Relaxed crystal structures

SrAu2(SO4)4 (C2/c), relaxed in r2SCAN+rVV10:
{"group": "C2/c", "cell": {"a": 9.672, "b": 15.716, "c": 10.125, "beta": 113.74}, "sites": [["Sr", "4e", 0, 0.3684, 0.25], ["Au", "4a", 0, 0, 0], ["Au", "4c", 0.25, 0.25, 0], ["S", "8f", 0.0746, 0.1945, 0.5436], ["S", "8f", 0.2003, 0.4421, 0.9906], ["O", "8f", 0.0215, 0.1188, 0.4394], ["O", "8f", 0.0392, 0.2105, 0.8899], ["O", "8f", 0.0754, 0.2648, 0.4525], ["O", "8f", 0.1354, 0.04, 0.9057], ["O", "8f", 0.1193, 0.4271, 0.08], ["O", "8f", 0.1494, 0.4906, 0.3857], ["O", "8f", 0.1984, 0.3628, 0.9013], ["O", "8f", 0.2135, 0.1759, 0.6653]]}

SrSO4 (Pnma), relaxed in r2SCAN+rVV10:
{"group": "Pnma", "cell": {"a": 8.319, "b": 5.306, "c": 6.844}, "sites": [["Sr", "4c", 0.1832, 0.25, 0.1577], ["S", "4c", 0.4361, 0.75, 0.1849], ["O", "4c", 0.5937, 0.75, 0.0895], ["O", "4c", 0.3023, 0.75, 0.043], ["O", "8d", 0.4213, 0.9769, 0.312]]}

SO3 (P21/c), relaxed in r2SCAN+rVV10:
{"group": "P2_1/c", "cell": {"a": 6.062, "b": 4.03, "c": 8.85, "beta": 109.94}, "sites": [["S", "4e", 0.1807, -0.024, 0.295], ["O", "4e", -0.0029, 0.2268, 0.3355], ["O", "4e", 0.2977, 0.1472, 0.2059], ["O", "4e", 0.2868, 0.8039, 0.4403]]}

SrSO4 (P21/c), relaxed in r2SCAN+rVV10:
{"group": "P2_1/n", "cell": {"a": 6.842, "b": 7.125, "c": 6.568, "beta": 102.21}, "sites": [["Sr", "4e", 0.2776, 0.1615, 0.103], ["S", "4e", 0.305, 0.1663, 0.614], ["O", "4e", 0.2511, 0.0143, 0.4595], ["O", "4e", 0.3745, 0.3284, 0.5033], ["O", "4e", 0.4703, 0.1123, 0.7886], ["O", "4e", 0.1333, 0.2166, 0.7052]]}

SrS3O10 (P1), relaxed in r2SCAN+rVV10:
{"group": "P1", "cell": {"a": 5.241, "b": 5.204, "c": 8.353, "alpha": 95.4, "beta": 98.53, "gamma": 112.27}, "sites": [["Sr", "1a", 0.03, 0.33, 0.49], ["S", "1a", 0.0402, 0.0591, 0.0528], ["S", "1a", 0.3055, 0.898, 0.3263], ["S", "1a", 0.7532, 0.7445, 0.732], ["O", "1a", 0.1776, 0.8558, 0.126], ["O", "1a", 0.7714, 0.8286, 0.9364], ["O", "1a", 0.9353, 0.1709, 0.1788], ["O", "1a", 0.226, 0.2372, 0.9653], ["O", "1a", 0.4975, 0.1913, 0.3715], ["O", "1a", 0.0611, 0.8323, 0.4038], ["O", "1a", 0.4248, 0.6919, 0.3307], ["O", "1a", 0.7757, 0.9998, 0.6696], ["O", "1a", 0.4779, 0.5202, 0.6916], ["O", "1a", 0.983, 0.6597, 0.7228]]}

Sr2(S2O7)(SO4) (P1), relaxed in r2SCAN+rVV10:
{"group": "P1", "cell": {"a": 4.95, "b": 5.303, "c": 10.707, "alpha": 89.56, "beta": 99.29, "gamma": 124.11}, "sites": [["Sr", "1a", 0, 0, 0], ["Sr", "1a", 0.9357, 0.4796, 0.3736], ["S", "1a", 0.67, 0.2769, 0.8205], ["S", "1a", 0.4146, 0.2472, 0.5578], ["S", "1a", 0.4768, 0.7415, 0.1905], ["O", "1a", 0.4967, 0.0716, 0.9149], ["O", "1a", 0.9687, 0.2949, 0.8127], ["O", "1a", 0.7057, 0.5653, 0.8323], ["O", "1a", 0.4054, 0.0874, 0.6895], ["O", "1a", 0.1298, 0.2626, 0.5427], ["O", "1a", 0.7342, 0.5359, 0.571], ["O", "1a", 0.3792, 0.0284, 0.4621], ["O", "1a", 0.4605, 0.5628, 0.0805], ["O", "1a", 0.1797, 0.7523, 0.1734], ["O", "1a", 0.7811, 0.0568, 0.2], ["O", "1a", 0.488, 0.5975, 0.3085]]}

SrS5O16 (P1), relaxed in r2SCAN+rVV10:
{"group": "P1", "cell": {"a": 5.289, "b": 5.248, "c": 12.567, "alpha": 90.72, "beta": 99.26, "gamma": 113.41}, "sites": [["Sr", "1a", 0.062, 0.465, 0.473], ["S", "1a", 0.3454, 0.059, 0.3648], ["S", "1a", 0.1055, 0.2624, 0.185], ["S", "1a", 0.7877, 0.8251, 0.0082], ["S", "1a", 0.0206, 0.1519, 0.8374], ["S", "1a", 0.781, 0.84, 0.6325], ["O", "1a", 0.5398, 0.3474, 0.3901], ["O", "1a", 0.1024, -0.0151, 0.4174], ["O", "1a", 0.4616, 0.8543, 0.3678], ["O", "1a", 0.2128, 0.0349, 0.2321], ["O", "1a", -0.0039, 0.3606, 0.2656], ["O", "1a", 0.3074, 0.4455, 0.1298], ["O", "1a", 0.8302, 0.0683, 0.1029], ["O", "1a", 0.8519, 0.6168, 0.0602], ["O", "1a", 0.5283, 0.7859, 0.9447], ["O", "1a", 0.0444, 0.9854, 0.9481], ["O", "1a", 0.902, 0.3419, 0.8575], ["O", "1a", 0.2845, 0.2268, 0.8069], ["O", "1a", 0.7896, 0.8851, 0.7649], ["O", "1a", 0.8184, 0.1092, 0.5939], ["O", "1a", 0.5031, 0.6248, 0.6021], ["O", "1a", 1.0031, 0.7525, 0.6236]]}

SrS7O22 (P1), relaxed in r2SCAN+rVV10:
{"group": "P1", "cell": {"a": 4.966, "b": 6.029, "c": 16.162, "alpha": 95.1, "beta": 91.18, "gamma": 116.34}, "sites": [["Sr", "1a", 0.064, 0.467, 0.48], ["S", "1a", 0.2848, 0.0734, 0.4008], ["S", "1a", 0.3092, 0.307, 0.2534], ["S", "1a", 0.0431, 0.897, 0.123], ["S", "1a", 0.2287, 0.2305, 0.9958], ["S", "1a", 0.0514, 0.816, 0.8692], ["S", "1a", 0.1597, 0.1492, 0.7407], ["S", "1a", 0.7778, 0.8946, 0.5943], ["O", "1a", 0.4883, 0.3099, 0.4489], ["O", "1a", 0.9754, 0.0297, 0.4001], ["O", "1a", 0.3479, 0.8683, 0.4123], ["O", "1a", 0.3899, 0.1254, 0.3033], ["O", "1a", 0.1813, 0.4304, 0.3064], ["O", "1a", 0.5593, 0.4344, 0.207], ["O", "1a", 0.0287, 0.1113, 0.192], ["O", "1a", 0.181, 0.7717, 0.1629], ["O", "1a", 0.7543, 0.7888, 0.0817], ["O", "1a", 0.2911, 0.0651, 0.0633], ["O", "1a", 0.0729, 0.3531, 0.0345], ["O", "1a", 0.5056, 0.3416, 0.959], ["O", "1a", 0.9796, 0.0134, 0.9308], ["O", "1a", 0.248, 0.7498, 0.9132], ["O", "1a", 0.7668, 0.6517, 0.8308], ["O", "1a", 0.2592, 0.9929, 0.803], ["O", "1a", 0.0687, 0.3066, 0.7898], ["O", "1a", 0.3947, 0.2334, 0.6861], ["O", "1a", 0.8653, 0.9214, 0.6962], ["O", "1a", 0.8408, 0.1434, 0.5774], ["O", "1a", 0.4655, 0.7177, 0.5915], ["O", "1a", 0.9685, 0.7996, 0.5546]]}

SrS4O13 (P1), relaxed in r2SCAN+rVV10:
{"group": "P1", "cell": {"a": 4.951, "b": 5.246, "c": 11.233, "alpha": 108.88, "beta": 72.85, "gamma": 108.2}, "sites": [["Sr", "1a", 0.727, 0.499, 0.495], ["S", "1a", 0.0976, 0.0049, 0.3618], ["S", "1a", 0.0694, 0.167, 0.1485], ["S", "1a", 0.0931, 0.7901, 0.8996], ["S", "1a", 0.2154, 0.9847, 0.6773], ["O", "1a", 0.249, 0.2916, 0.407], ["O", "1a", 0.7851, 0.9599, 0.4121], ["O", "1a", 0.219, 0.7937, 0.3655], ["O", "1a", 0.1454, 0.957, 0.203], ["O", "1a", 0.8419, 0.2824, 0.2407], ["O", "1a", 0.3296, 0.3347, 0.0936], ["O", "1a", 0.9079, 0.9427, 0.0406], ["O", "1a", 0.3497, 0.7622, 0.9199], ["O", "1a", 0.8814, 0.5646, 0.8465], ["O", "1a", 0.1677, 0.0431, 0.8375], ["O", "1a", 0.3258, 0.7375, 0.624], ["O", "1a", 0.9283, 0.9424, 0.6567], ["O", "1a", 0.4168, 0.2401, 0.6583]]}

SrS4O13 (C2/c), relaxed in r2SCAN+rVV10:
{"group": "C2/c", "cell": {"a": 16.365, "b": 8.183, "c": 9.438, "beta": 125.54}, "sites": [["Sr", "4e", 0, 0.2593, 0.25], ["S", "8f", 0.073, 0.835, 0.4337], ["S", "8f", 0.1719, 0.5419, 0.6504], ["O", "4e", 0, 0.735, 0.25], ["O", "8f", 0.0993, 0.9858, 0.3945], ["O", "8f", 0.0206, 0.8352, 0.5124], ["O", "8f", 0.1633, 0.7224, 0.5251], ["O", "8f", 0.0933, 0.442, 0.5121], ["O", "8f", 0.1503, 0.6092, 0.7663], ["O", "8f", 0.2729, 0.5005, 0.7206]]}

SrS4O13 (P1), relaxed in r2SCAN:
{"group": "P1", "cell": {"a": 5.73, "b": 5.389, "c": 11.477, "alpha": 109.77, "beta": 69.28, "gamma": 115.7}, "sites": [["Sr", "1a", 0.727, 0.499, 0.495], ["S", "1a", 0.1367, 0.072, 0.3747], ["S", "1a", 0.0947, 0.1933, 0.1604], ["S", "1a", 0.1314, 0.7972, 0.9195], ["S", "1a", 0.2653, 0.9185, 0.6784], ["O", "1a", 0.3349, 0.3516, 0.3958], ["O", "1a", 0.8644, 1.0562, 0.4426], ["O", "1a", 0.1977, 0.8443, 0.3798], ["O", "1a", 0.1403, 0.9934, 0.2199], ["O", "1a", 0.8824, 0.2843, 0.2472], ["O", "1a", 0.3417, 0.3857, 0.1081], ["O", "1a", 0.9596, 0.9528, 0.0522], ["O", "1a", 0.3681, 0.824, 0.943], ["O", "1a", 0.9375, 0.536, 0.8799], ["O", "1a", 0.1934, 0.0178, 0.8392], ["O", "1a", 0.4468, 0.7745, 0.6493], ["O", "1a", 1.01, 0.7416, 0.6498], ["O", "1a", 0.3806, 0.1896, 0.6458]]}

SrS4O13 (P1), no spin, relaxed in r2SCAN+rVV10:
{"group": "P1", "cell": {"a": 5.288, "b": 5.262, "c": 11.632, "alpha": 110.68, "beta": 69.98, "gamma": 117.3}, "sites": [["Sr", "1a", 0.727, 0.499, 0.495], ["S", "1a", 0.1211, 0.0847, 0.375], ["S", "1a", 0.1067, 0.218, 0.1624], ["S", "1a", 0.1396, 0.8101, 0.9231], ["S", "1a", 0.2855, 0.9512, 0.6908], ["O", "1a", 0.2733, 0.4003, 0.4154], ["O", "1a", 0.8079, -0.0125, 0.4231], ["O", "1a", 0.248, 0.9064, 0.3859], ["O", "1a", 0.1685, 1.0203, 0.2202], ["O", "1a", 0.8784, 0.3067, 0.2493], ["O", "1a", 0.3746, 0.4236, 0.1126], ["O", "1a", 0.9531, 0.963, 0.056], ["O", "1a", 0.3992, 0.8452, 0.9476], ["O", "1a", 0.9268, 0.5347, 0.8806], ["O", "1a", 0.2022, 0.0434, 0.8497], ["O", "1a", 0.5087, 0.84, 0.6625], ["O", "1a", 0.0145, 0.7355, 0.6573], ["O", "1a", 0.3806, 0.2323, 0.6643]]}

SrS4O13 (C2/c), relaxed in r2SCAN+rVV10:
{"group": "C2/c", "cell": {"a": 7.607, "b": 13.059, "c": 12.795, "beta": 120.25}, "sites": [["Sr", "4e", 0, 0.3204, 0.25], ["S", "8f", 0.186, 0.0527, 0.2511], ["S", "8f", 0.4887, 0.1803, 0.4532], ["O", "4e", 0, 0.9893, 0.25], ["O", "8f", 0.107, 0.1464, 0.1866], ["O", "8f", 0.271, 0.9801, 0.2059], ["O", "8f", 0.3187, 0.0691, 0.387], ["O", "8f", 0.3452, 0.2637, 0.4107], ["O", "8f", 0.6193, 0.1701, 0.4045], ["O", "8f", 0.5646, 0.1509, 0.5768]]}

SrS4O13 (C2/c), relaxed in r2SCAN+rVV10:
{"group": "C2/c", "cell": {"a": 13.76, "b": 8.126, "c": 9.327, "beta": 90.57}, "sites": [["Sr", "4e", 0, 0.2533, 0.25], ["S", "8f", 0.0738, 0.8294, 0.3577], ["S", "8f", 0.167, 0.5326, 0.4845], ["O", "4e", 0, 0.7278, 0.25], ["O", "8f", 0.0997, 0.9784, 0.2865], ["O", "8f", 0.025, 0.838, 0.4914], ["O", "8f", 0.1591, 0.7124, 0.3601], ["O", "8f", 0.0919, 0.4302, 0.4241], ["O", "8f", 0.1441, 0.6055, 0.6206], ["O", "8f", 0.2653, 0.4911, 0.4574]]}
